Relaxed crystal structures

LiRhSn4 (I4/mcm), relaxed in PBE:
{"group": "I4/mcm", "cell": {"a": 6.696, "c": 11.52}, "sites": [["Li", "4c", 0, 0, 0], ["Rh", "4a", 0, 0, 0.25], ["Sn", "16l", 0.16, 0.66, 0.1362]]}

IrAl5 (I4/mcm), relaxed in PBE:
{"group": "I4/mcm", "cell": {"a": 6.44, "c": 9.755}, "sites": [["Al", "4c", 0, 0, 0], ["Ir", "4a", 0, 0, 0.25], ["Al", "16l", 0.1526, 0.6526, 0.1443]]}

PdGa5 (I4/mcm), relaxed in PBE:
{"group": "I4/mcm", "cell": {"a": 6.52, "c": 10.095}, "sites": [["Ga", "4c", 0, 0, 0], ["Pd", "4a", 0, 0, 0.25], ["Ga", "16l", 0.1459, 0.6459, 0.1395]]}

Mg2Pt (I4/mcm), relaxed in PBE:
{"group": "I4/mcm", "cell": {"a": 6.378, "c": 11.585}, "sites": [["Pt", "4c", 0, 0, 0], ["Pt", "4a", 0, 0, 0.25], ["Mg", "16l", 0.1935, 0.6935, 0.1278]]}

Sc2Pt (I4/mcm), relaxed in PBE:
{"group": "I4/mcm", "cell": {"a": 6.535, "c": 11.839}, "sites": [["Pt", "4c", 0, 0, 0], ["Pt", "4a", 0, 0, 0.25], ["Sc", "16l", 0.1788, 0.6788, 0.1303]]}

Sc2Pt (I4/mcm), relaxed in PBE:
{"group": "I4/mcm", "cell": {"a": 6.602, "c": 5.744}, "sites": [["Pt", "4a", 0, 0, 0.25], ["Sc", "8h", 0.175, 0.675, 0]]}

Mg4PdPt (I4/mcm), relaxed in PBE:
{"group": "I4/mcm", "cell": {"a": 6.371, "c": 11.648}, "sites": [["Pd", "4c", 0, 0, 0], ["Pt", "4a", 0, 0, 0.25], ["Mg", "16l", 0.1898, 0.6898, 0.1297]]}

Mg4PtAu (I4/mcm), relaxed in PBE:
{"group": "I4/mcm", "cell": {"a": 6.498, "c": 11.437}, "sites": [["Au", "4c", 0, 0, 0], ["Pt", "4a", 0, 0, 0.25], ["Mg", "16l", 0.1795, 0.6795, 0.1338]]}

Mg4RhAu (I4/mcm), relaxed in PBE:
{"group": "I4/mcm", "cell": {"a": 6.396, "c": 11.625}, "sites": [["Au", "4c", 0, 0, 0], ["Rh", "4a", 0, 0, 0.25], ["Mg", "16l", 0.184, 0.684, 0.1346]]}

RhAl5 (I4/mcm), relaxed in PBE:
{"group": "I4/mcm", "cell": {"a": 6.403, "c": 9.783}, "sites": [["Al", "4c", 0, 0, 0], ["Rh", "4a", 0, 0, 0.25], ["Al", "16l", 0.1532, 0.6532, 0.1432]]}
